Relaxed structures from a DFT study of an O vacancy near the interface of amorphous La2O3 on amorphous SiO2

They can include metastable forms and reference structures, such as a clean host or a free molecule. Learned potentials proposed many of the starting structures, and made any amorphous part.

A reaction's end (La36O123Si35), relaxed in r2SCAN:
194
Lattice="11 0 0 0 11 0 0 0 26.0342" pbc="T T T"
O 4.559 5.761 0.002
Si 1.352 3.885 0.066
La 4.897 10.44 0.058
O 5.728 8.088 0.257
O 0.935 8.189 0.346
La 1.332 0.857 0.47
O 7.407 10.822 0.569
O 9.971 0.42 0.806
La 8.702 2.975 0.758
O 2.724 3.342 0.824
O 0.109 3.288 0.915
La 10.313 6.434 0.9
O 3.011 10.442 1.083
La 2.798 7.004 1.379
O 6.095 3.242 1.531
O 8.76 4.972 2.165
La 7.245 8.959 2.434
O 5.382 10.541 2.426
O 0.883 6.074 2.587
O 9.518 8.296 2.572
O 8.604 2.024 2.833
La 6.452 5.282 2.803
O 1.296 0.913 2.929
O 4.089 5.704 2.92
La 10.051 0.02 3.281
La 2.718 3.791 3.311
La 6.363 1.497 3.434
O 2.689 8.274 3.382
La 3.137 10.601 3.476
O 6.385 7.469 4.005
O 4.066 2.175 4.082
La 9.661 3.885 4.175
La 0.202 7.57 4.22
O 7.892 10.288 4.313
O 6.971 3.992 4.556
O 1.007 3.619 4.867
O 0.302 9.836 4.949
O 10.113 1.637 5.028
La 3.996 7.132 4.951
O 3.576 4.903 5.603
O 10.03 5.753 5.601
O 6.258 1.343 5.797
La 1.23 1.476 5.8
La 7.381 8.538 6.037
O 3.001 10.66 5.95
O 1.804 7.346 6.099
La 5.313 3.439 6.183
La 8.459 0.973 6.456
La 1.428 5.098 6.746
O 5.228 8.183 6.822
La 1.311 9.423 7.1
O 8.724 3.052 7.564
O 7.353 10.284 7.632
La 4.852 10.609 7.62
O 10.553 0.137 7.747
O 1.5 2.765 7.736
La 8.771 5.558 7.72
O 8.809 7.877 7.734
O 6.255 4.91 8.024
O 4.965 2.034 8.304
O 10.884 5.181 8.56
O 2.764 10.139 8.678
O 2.879 5.446 8.883
La 4.874 6.789 8.977
La 10.542 2.744 9.186
La 9.225 9.752 9.159
La 7.001 2.924 9.258
La 3.153 3.027 9.412
O 5.145 9.149 9.775
O 8.814 1.338 10.046
O 8.575 4.498 10.095
La 0.999 6.077 10.388
O 10.92 8.386 10.44
O 1.089 3.686 10.754
La 2.998 10.027 10.879
O 2.682 1.332 10.996
O 6.109 6.542 11.069
O 8.466 9.815 11.433
O 6.495 2.46 11.57
O 4.14 3.868 11.598
La 6.333 8.798 11.672
La 8.045 5.341 12.084
La 8.447 1.111 12.244
Si 5.379 3.22 12.444
O 4.997 10.676 12.381
La 1.946 2.662 12.634
O 10.651 6.243 12.649
La 10.267 8.738 12.625
La 4.261 6.056 12.885
O 10.964 1.47 12.961
O 1.554 9.754 12.992
O 8.816 3.367 13.237
O 6.032 4.482 13.214
O 1.965 5.112 13.234
O 8.186 7.581 13.358
O 4.631 2.148 13.456
Si 4.801 0.536 13.709
Si 0.565 5.641 13.846
O 5.685 7.659 13.921
O 9.515 10.671 14.02
O 3.392 0.171 14.424
Si 10.599 0.791 14.402
Si 2.066 10.219 14.436
O 6.143 0.38 14.644
Si 7.148 7.73 14.601
Si 9.45 3.486 14.705
O 10.772 4.462 14.654
O 0.908 6.839 14.947
O 0.92 0.159 15.146
O 9.941 2.035 15.276
O 2.475 8.912 15.323
O 3.503 6.382 15.431
O 7.357 9.146 15.379
O 8.298 4.101 15.693
O 7.46 6.597 15.727
Si 2.201 7.391 15.747
Si 6.724 10.52 15.902
O 5.653 4.792 16.18
Si 7.26 5.142 16.37
Si 4.238 5.44 16.598
O 7.838 0.364 16.72
O 5.463 10.239 16.882
O 3.124 4.318 16.957
O 2.08 7.377 17.365
O 0.98 2.901 17.731
O 4.476 6.433 17.855
Si 8.307 1.145 18.047
O 7.606 5.157 17.969
O 9.916 1.331 18.127
O 7.583 2.587 18.167
Si 2.39 3.548 18.178
Si 3.331 7.454 18.411
Si 5.201 9.896 18.432
O 3.923 8.931 18.54
O 3.415 2.388 18.632
Si 10.77 2.554 18.76
O 9.77 3.827 18.924
Si 8.146 3.935 18.883
O 6.543 9.183 19.042
O 4.857 0.252 19.249
O 7.881 0.372 19.392
O 1.974 4.551 19.39
Si 3.778 1.317 19.784
O 2.863 6.955 19.848
Si 7.61 9.927 20.019
O 0.395 2.178 20.217
O 2.447 0.532 20.266
O 9.049 9.209 20.251
O 7.609 4.046 20.403
Si 2.519 5.543 20.542
O 4.407 2.175 21.011
Si 1.119 1.004 21.082
O 3.861 4.835 21.092
O 0.332 8.205 21.219
O 0.055 10.802 21.168
Si 10.263 9.412 21.331
O 6.815 10.122 21.406
O 1.495 5.93 21.747
Si 4.399 3.54 21.875
Si 7.454 3.804 21.986
Si 1.337 7.48 22.267
O 2.862 8.091 22.259
O 5.881 3.859 22.392
O 1.646 1.536 22.519
O 8.014 2.347 22.464
O 8.165 4.989 22.803
O 9.554 9.414 22.774
Si 6.302 10.078 22.903
O 4.75 9.68 23.119
O 3.489 3.34 23.202
Si 3.871 8.355 23.474
O 6.381 0.541 23.587
O 7.173 9.014 23.749
Si 2.455 2.182 23.773
O 4.908 7.174 23.824
O 0.822 7.758 23.77
Si 7.569 1.638 23.867
O 8.998 7.117 24.014
Si 8.756 8.693 23.952
Si 8.323 5.655 24.268
O 8.81 0.834 24.552
O 1.346 2.962 24.688
O 0.966 10.332 24.743
O 3.375 1.321 24.786
O 3.041 8.65 24.85
O 7.005 2.706 24.906
O 6.878 5.931 24.991
Si 1.334 8.817 24.961
O 9.235 4.872 25.296
Si 5.539 6.812 25.306
O 9.181 9.292 25.39
La 4.875 3.481 25.701
O 1.367 5.461 25.913
Si 8.841 10.825 25.873

A reaction's end (H2La36O123Si35), relaxed in HSE06:
196
Lattice="11 0 0 0 11 0 0 0 26.0342" pbc="T T T"
La 4.916 10.461 0.034
Si 1.351 3.887 0.051
O 5.662 8.127 0.225
O 0.957 8.205 0.286
La 1.334 0.861 0.446
O 7.41 10.802 0.547
O 9.971 0.414 0.805
La 8.724 3.018 0.756
O 2.719 3.35 0.817
O 0.109 3.245 0.864
La 10.326 6.493 0.893
O 3.032 10.461 1.058
La 2.805 7.081 1.366
O 6.055 3.338 1.535
O 8.813 4.974 2.174
O 5.396 10.635 2.402
O 9.495 8.269 2.534
La 7.249 9.037 2.485
O 0.919 6.189 2.56
O 8.574 2.053 2.824
La 6.492 5.382 2.765
O 1.28 0.849 2.903
O 4.13 5.786 2.89
La 10.058 0.043 3.26
La 2.776 3.914 3.28
La 6.322 1.626 3.378
O 2.776 8.335 3.367
La 3.183 10.619 3.413
O 6.388 7.521 4
O 3.967 2.199 4.089
La 9.636 3.919 4.183
La 0.152 7.568 4.231
O 7.937 10.257 4.342
O 6.929 4.109 4.505
O 1.016 3.732 4.765
La 4.011 7.176 4.942
O 0.235 9.803 4.931
O 10.173 1.68 4.979
La 1.344 1.562 5.589
O 3.59 4.956 5.557
O 9.985 5.778 5.607
O 6.361 1.504 5.679
O 2.964 10.716 5.95
O 1.775 7.373 6.079
La 7.419 8.494 6.071
La 5.349 3.526 6.177
La 8.484 0.976 6.359
La 1.449 5.115 6.719
O 5.265 8.18 6.828
La 1.297 9.475 7.047
O 7.378 10.308 7.496
O 1.552 2.723 7.591
O 8.743 3.04 7.579
La 4.875 10.576 7.57
O 10.539 0.19 7.805
La 8.828 5.578 7.797
O 8.886 7.9 7.787
O 6.243 4.933 8.026
O 5.025 2.022 8.209
O 10.926 5.153 8.557
O 2.932 9.765 8.62
O 2.914 5.286 8.775
La 10.614 2.604 9.027
La 4.835 6.67 9.013
La 7.039 2.897 9.246
La 9.168 9.807 9.156
La 3.165 2.86 9.302
O 8.879 1.361 10.056
O 8.447 4.588 10.098
La 1.192 5.939 10.393
O 0.21 8.768 10.541
O 1.135 3.603 10.643
O 2.506 1.148 10.813
La 2.595 9.786 10.824
O 3.179 7.176 10.973
O 6.062 6.607 11.133
O 4.143 3.744 11.44
O 6.51 2.367 11.546
O 8.451 9.813 11.469
La 6.39 8.88 11.794
La 7.976 5.353 12.097
La 8.525 1.168 12.235
Si 5.347 3.128 12.356
O 4.815 10.485 12.438
La 1.963 2.561 12.49
O 10.682 6.279 12.572
La 10.279 8.776 12.649
La 4.247 6.059 12.706
O 10.981 1.531 13.026
O 5.945 4.403 13.134
O 1.921 5.031 13.137
O 1.469 9.77 13.145
O 8.787 3.399 13.236
H 3.193 8.333 13.201
O 4.549 2.046 13.324
O 8.212 7.571 13.368
H 3.839 8.385 13.579
Si 4.713 0.454 13.697
Si 0.562 5.635 13.773
O 5.727 7.588 13.91
O 9.531 10.722 14.021
O 3.344 0.17 14.519
Si 10.586 0.85 14.454
O 6.083 0.361 14.601
O 10.719 4.534 14.63
Si 7.169 7.728 14.608
Si 1.996 10.258 14.577
Si 9.423 3.538 14.7
O 0.947 6.844 14.853
O 0.874 0.236 15.254
O 9.901 2.096 15.291
O 7.345 9.171 15.343
O 3.495 6.411 15.404
O 2.354 8.96 15.493
O 8.271 4.145 15.684
O 7.489 6.643 15.77
Si 2.175 7.384 15.752
Si 6.706 10.542 15.867
O 5.655 4.84 16.151
Si 7.252 5.181 16.384
O 7.814 0.425 16.649
Si 4.232 5.47 16.565
O 3.136 4.331 16.931
O 5.477 10.244 16.876
O 2.052 7.288 17.369
O 0.978 2.925 17.715
O 4.478 6.45 17.827
Si 8.298 1.167 17.994
O 7.591 5.17 17.98
O 9.904 1.355 18.095
Si 2.395 3.564 18.148
O 7.579 2.606 18.167
Si 3.319 7.446 18.386
Si 5.176 9.89 18.414
O 3.888 8.935 18.475
O 3.408 2.395 18.595
Si 10.765 2.572 18.734
O 9.77 3.846 18.897
Si 8.149 3.948 18.881
O 6.498 9.168 19.057
O 4.825 0.245 19.226
O 7.862 0.348 19.302
O 1.992 4.565 19.365
Si 3.765 1.329 19.751
O 2.892 6.962 19.837
Si 7.598 9.93 19.98
O 2.433 0.561 20.245
O 0.378 2.192 20.193
O 9.041 9.221 20.206
O 7.643 4.059 20.408
Si 2.527 5.554 20.521
O 4.407 2.189 20.967
Si 1.106 1.025 21.061
O 3.856 4.841 21.085
O 0.049 10.819 21.135
O 0.33 8.226 21.167
Si 10.257 9.427 21.283
O 6.846 10.183 21.378
O 1.498 5.96 21.714
Si 4.403 3.541 21.846
Si 7.46 3.828 21.987
Si 1.343 7.514 22.215
O 2.86 8.135 22.203
O 5.883 3.864 22.358
O 1.637 1.552 22.499
O 8.021 2.384 22.491
O 9.55 9.425 22.723
O 8.145 5.018 22.814
Si 6.314 10.116 22.865
O 4.761 9.717 23.047
O 3.507 3.328 23.176
Si 3.871 8.404 23.412
O 6.389 0.564 23.578
O 0.831 7.802 23.715
O 7.175 9.046 23.709
Si 2.458 2.19 23.751
O 4.898 7.222 23.774
Si 7.56 1.669 23.883
Si 8.755 8.722 23.911
O 8.989 7.148 23.986
Si 8.299 5.703 24.269
O 8.806 0.88 24.568
O 1.366 2.989 24.661
O 0.962 10.364 24.726
O 3.368 1.334 24.772
O 3.044 8.712 24.781
O 6.979 2.714 24.933
Si 1.344 8.851 24.909
O 6.853 5.995 24.978
O 9.192 4.935 25.32
Si 5.499 6.859 25.265
O 9.196 9.326 25.337
La 4.853 3.53 25.697
O 1.346 5.463 25.937
Si 8.844 10.838 25.86
O 4.512 5.801 25.97

A reaction's end (H2La36O123Si35), relaxed in HSE06:
196
Lattice="11 0 0 0 11 0 0 0 26.0342" pbc="T T T"
Si 1.338 3.89 0.072
La 4.909 10.457 0.054
O 5.677 8.121 0.261
O 0.939 8.2 0.298
La 1.317 0.855 0.455
O 7.396 10.809 0.579
O 9.954 0.433 0.833
La 8.713 3.021 0.789
O 2.703 3.355 0.845
O 0.095 3.239 0.877
La 10.307 6.493 0.935
O 3.019 10.456 1.059
La 2.78 7.074 1.371
O 6.003 3.329 1.568
O 8.781 4.968 2.204
O 5.376 10.627 2.424
La 7.237 9.042 2.511
O 0.886 6.166 2.597
O 9.503 8.307 2.584
La 6.443 5.383 2.786
O 1.229 0.817 2.902
O 8.53 2.035 2.857
O 4.095 5.807 2.908
La 10.027 0.052 3.285
La 2.731 3.94 3.297
La 6.271 1.645 3.389
O 2.671 8.323 3.368
La 3.156 10.601 3.425
O 6.36 7.528 4.008
O 3.832 2.182 4.164
La 9.607 3.924 4.224
La 0.172 7.59 4.263
O 7.923 10.235 4.402
O 6.827 4.068 4.501
O 0.977 3.715 4.775
O 10.14 1.684 5.012
La 3.96 7.216 4.958
O 0.245 9.859 5.033
La 1.324 1.57 5.574
O 3.55 4.99 5.567
O 9.955 5.807 5.597
O 6.281 1.472 5.676
O 3.099 10.448 5.882
O 1.747 7.42 6.147
La 7.398 8.464 6.082
La 5.263 3.499 6.201
La 8.393 0.961 6.362
La 1.446 5.105 6.766
O 5.241 8.117 6.835
La 1.329 9.57 7.045
O 1.539 2.696 7.549
O 8.672 3.032 7.549
O 7.332 10.271 7.561
La 4.851 10.509 7.631
O 10.503 0.269 7.787
La 8.778 5.552 7.793
O 8.782 7.862 7.842
O 6.244 4.952 7.92
O 5.048 1.991 8.258
O 10.873 4.984 8.561
O 2.718 10.826 8.633
O 2.798 5.474 8.751
La 4.791 6.655 8.901
La 10.52 2.494 8.962
La 9.244 9.808 9.136
La 3.036 2.233 9.35
La 6.968 2.982 9.26
O 4.828 9.059 9.659
O 8.697 1.368 10.033
O 8.379 4.72 10.078
O 0.209 8.92 10.338
La 1.135 5.574 10.385
O 1.146 3.302 10.597
La 2.541 9.719 10.727
H 2.944 7.063 10.845
O 5.864 6.567 11.053
O 2.728 0.96 11.239
O 8.422 9.76 11.324
O 3.989 3.722 11.428
O 6.509 2.72 11.564
La 6.191 8.854 11.567
La 7.84 5.314 12.113
La 8.27 1.071 12.217
H 3.967 8.556 12.233
Si 5.236 3.296 12.368
O 5.839 0.015 12.468
O 10.655 6.297 12.533
La 10.22 8.76 12.527
La 1.989 2.519 12.634
O 10.895 1.535 12.805
La 4.154 6.261 12.774
O 1.88 5.059 13.042
O 1.472 9.574 12.955
O 8.705 3.364 13.226
O 5.744 4.597 13.18
O 8.188 7.569 13.307
O 4.608 2.184 13.427
Si 5.001 0.613 13.688
Si 0.535 5.652 13.728
O 5.715 7.652 13.867
O 9.62 10.652 13.946
O 3.572 10.931 14.045
Si 10.653 0.838 14.246
Si 2.148 10.176 14.269
O 10.72 4.505 14.547
Si 7.159 7.769 14.548
Si 9.427 3.497 14.646
O 0.966 6.817 14.838
O 1.117 0.333 14.858
O 6.043 0.585 14.942
O 9.987 2.049 15.174
O 2.459 8.939 15.29
O 7.324 9.234 15.255
O 3.51 6.387 15.394
O 8.32 4.144 15.675
O 7.487 6.663 15.715
Si 2.207 7.404 15.69
Si 6.722 10.54 15.968
O 5.692 4.852 16.187
Si 7.299 5.2 16.361
Si 4.26 5.471 16.572
O 7.89 0.323 16.771
O 3.166 4.332 16.95
O 5.532 10.121 16.976
O 2.075 7.407 17.307
O 1.013 2.901 17.716
O 4.462 6.478 17.822
O 7.654 5.178 17.961
Si 8.343 1.151 18.066
O 9.949 1.345 18.134
O 7.63 2.6 18.182
Si 2.427 3.543 18.153
Si 3.302 7.472 18.38
Si 5.207 9.861 18.517
O 3.441 2.369 18.591
O 3.899 8.937 18.595
Si 10.805 2.573 18.752
O 9.815 3.851 18.903
Si 8.193 3.957 18.877
O 6.524 9.162 19.187
O 4.865 0.247 19.281
O 7.9 0.378 19.401
O 2.005 4.518 19.384
Si 3.79 1.331 19.775
O 2.805 6.947 19.796
Si 7.63 9.957 20.067
O 0.412 2.199 20.215
O 2.459 0.563 20.274
O 9.065 9.231 20.271
O 7.686 4.069 20.412
Si 2.51 5.545 20.518
O 4.409 2.222 20.98
Si 1.132 1.033 21.087
O 3.859 4.878 21.094
O 0.355 8.238 21.197
O 0.072 10.831 21.185
Si 10.284 9.437 21.338
O 6.89 10.241 21.464
O 1.487 5.945 21.721
Si 4.41 3.577 21.854
Si 7.474 3.839 21.991
Si 1.358 7.498 22.231
O 2.885 8.096 22.221
O 5.894 3.904 22.347
O 1.659 1.568 22.521
O 7.997 2.384 22.513
O 8.164 5.015 22.838
O 9.578 9.423 22.779
Si 6.316 10.13 22.927
O 4.766 9.708 23.08
O 3.523 3.356 23.192
Si 3.882 8.387 23.437
O 6.362 0.576 23.654
O 0.846 7.782 23.732
Si 2.471 2.218 23.768
O 4.917 7.216 23.809
O 7.183 9.057 23.761
Si 7.546 1.684 23.915
O 8.988 7.15 24.031
Si 8.763 8.726 23.956
Si 8.306 5.697 24.297
O 8.791 0.886 24.595
O 1.371 3.013 24.672
O 0.967 10.353 24.735
O 3.376 1.364 24.796
O 3.046 8.694 24.803
Si 1.343 8.839 24.923
O 6.982 2.741 24.963
O 6.859 5.981 25.01
Si 5.511 6.853 25.3
O 9.2 4.931 25.35
O 9.193 9.332 25.385
La 4.836 3.528 25.71
Si 8.828 10.847 25.891
O 1.331 5.468 25.973
O 4.516 5.801 26.004

A reaction's end (La36O123Si35), relaxed in HSE06:
194
Lattice="11 0 0 0 11 0 0 0 26.0342" pbc="T T T"
Si 1.349 3.874 0.066
La 4.897 10.427 0.096
O 5.69 8.095 0.264
O 0.971 8.165 0.334
La 1.328 0.865 0.47
O 7.409 10.794 0.598
O 9.972 0.397 0.841
La 8.702 2.994 0.78
O 2.71 3.339 0.846
O 0.098 3.246 0.873
La 10.318 6.443 0.912
O 3.011 10.477 1.099
La 2.8 6.975 1.386
O 6.1 3.266 1.557
O 8.784 4.944 2.197
O 9.493 8.219 2.544
La 7.253 8.97 2.474
O 5.375 10.559 2.451
O 0.901 6.101 2.586
La 6.475 5.294 2.822
O 1.3 0.924 2.939
O 8.601 2.033 2.854
O 4.103 5.682 2.926
La 10.067 0.047 3.3
La 2.732 3.799 3.331
La 6.356 1.508 3.433
O 2.747 8.267 3.368
La 3.111 10.576 3.469
O 6.368 7.474 4.016
O 4.1 2.228 4.111
La 9.623 3.871 4.211
La 0.174 7.552 4.209
O 7.921 10.249 4.329
O 6.987 4.062 4.585
O 0.999 3.634 4.866
La 3.981 7.102 4.943
O 0.359 9.805 4.863
O 10.121 1.625 5.055
O 3.554 4.892 5.611
O 10.018 5.754 5.615
O 6.332 1.4 5.761
La 1.245 1.519 5.785
O 2.992 10.725 5.956
O 1.775 7.331 6.07
La 7.304 8.541 6.06
La 5.318 3.444 6.167
La 8.472 0.947 6.487
La 1.406 5.111 6.746
O 5.161 8.185 6.829
La 1.328 9.432 7.041
O 8.711 3.038 7.569
O 7.295 10.287 7.624
O 1.435 2.76 7.75
La 8.744 5.537 7.704
La 4.814 10.603 7.65
O 10.496 10.909 7.685
O 8.635 7.816 7.776
O 6.248 4.895 8.037
O 4.939 2.04 8.277
O 10.867 5.213 8.563
O 2.753 10.097 8.678
O 2.874 5.452 8.863
La 4.857 6.786 8.994
La 9.177 9.675 9.145
La 10.508 2.843 9.234
La 6.982 2.912 9.234
La 3.126 3.034 9.385
O 5.129 9.164 9.796
O 8.833 1.348 10.018
O 8.571 4.466 10.095
La 1.005 6.107 10.384
O 10.828 8.323 10.435
O 1.095 3.724 10.752
La 3.005 10.028 10.87
O 2.67 1.34 10.953
O 6.122 6.548 11.063
O 8.426 9.812 11.421
O 6.48 2.421 11.536
O 4.138 3.851 11.568
La 6.316 8.794 11.685
La 8.024 5.337 12.067
La 8.466 1.119 12.195
Si 5.372 3.192 12.408
O 4.97 10.645 12.405
La 1.956 2.662 12.601
O 10.695 6.255 12.647
La 10.238 8.729 12.606
La 4.261 6.033 12.882
O 10.979 1.5 12.953
O 1.523 9.757 12.964
O 8.802 3.373 13.219
O 6.031 4.457 13.164
O 1.984 5.083 13.268
O 4.62 2.135 13.429
O 8.191 7.562 13.358
Si 4.77 0.527 13.715
Si 0.581 5.633 13.852
O 5.698 7.621 13.91
O 9.506 10.694 13.954
O 3.341 0.188 14.402
Si 10.587 0.802 14.373
Si 2.031 10.214 14.41
O 10.755 4.465 14.637
Si 7.153 7.72 14.599
O 6.086 0.376 14.676
Si 9.438 3.491 14.684
O 0.917 6.815 14.967
O 0.88 0.135 15.13
O 9.923 2.037 15.25
O 2.463 8.906 15.283
O 7.342 9.155 15.347
O 3.514 6.387 15.436
O 8.291 4.112 15.675
O 7.473 6.611 15.743
Si 2.208 7.393 15.743
Si 6.711 10.516 15.907
O 5.665 4.814 16.189
Si 7.273 5.151 16.378
Si 4.248 5.454 16.608
O 7.831 0.372 16.703
O 5.482 10.207 16.913
O 3.143 4.329 16.975
O 2.098 7.408 17.359
O 1.003 2.894 17.734
O 4.482 6.452 17.857
Si 8.322 1.143 18.029
O 7.631 5.149 17.972
O 9.929 1.332 18.105
O 7.604 2.585 18.177
Si 2.41 3.542 18.183
Si 3.336 7.463 18.416
Si 5.215 9.886 18.464
O 3.435 2.378 18.616
O 3.932 8.933 18.576
Si 10.788 2.544 18.753
O 9.796 3.821 18.913
Si 8.176 3.93 18.888
O 6.549 9.17 19.083
O 4.874 0.252 19.261
O 7.904 0.353 19.362
O 1.994 4.527 19.407
Si 3.797 1.322 19.78
O 2.853 6.943 19.838
Si 7.633 9.929 20.025
O 0.398 2.16 20.212
O 2.467 0.546 20.27
O 9.071 9.213 20.254
O 7.666 4.043 20.416
Si 2.526 5.538 20.546
O 4.423 2.195 20.994
Si 1.138 1.006 21.085
O 3.869 4.846 21.107
O 0.344 8.203 21.218
O 0.088 10.795 21.177
Si 10.284 9.413 21.333
O 6.859 10.164 21.413
O 1.506 5.935 21.749
Si 4.421 3.548 21.87
Si 7.481 3.817 21.997
O 2.876 8.1 22.244
Si 1.357 7.486 22.261
O 5.905 3.872 22.365
O 1.668 1.542 22.52
O 8.029 2.367 22.508
O 8.175 5.005 22.821
O 9.573 9.421 22.772
Si 6.324 10.092 22.9
O 4.773 9.689 23.083
O 3.53 3.326 23.204
Si 3.884 8.379 23.455
O 6.399 0.543 23.605
O 7.189 9.019 23.735
Si 2.481 2.185 23.774
O 4.905 7.194 23.82
O 0.851 7.773 23.763
Si 7.565 1.655 23.901
Si 8.77 8.706 23.948
O 9.016 7.132 24.016
Si 8.322 5.683 24.28
O 8.803 0.869 24.608
O 1.377 2.976 24.677
O 3.384 1.33 24.802
O 3.059 8.693 24.827
O 0.967 10.333 24.775
O 6.98 2.709 24.938
O 6.88 5.98 24.991
Si 1.356 8.822 24.962
O 9.207 4.903 25.33
Si 5.526 6.828 25.301
O 9.186 9.31 25.381
La 4.862 3.481 25.746
O 1.354 5.448 25.939
Si 8.839 10.825 25.901
O 4.554 5.76 26.014
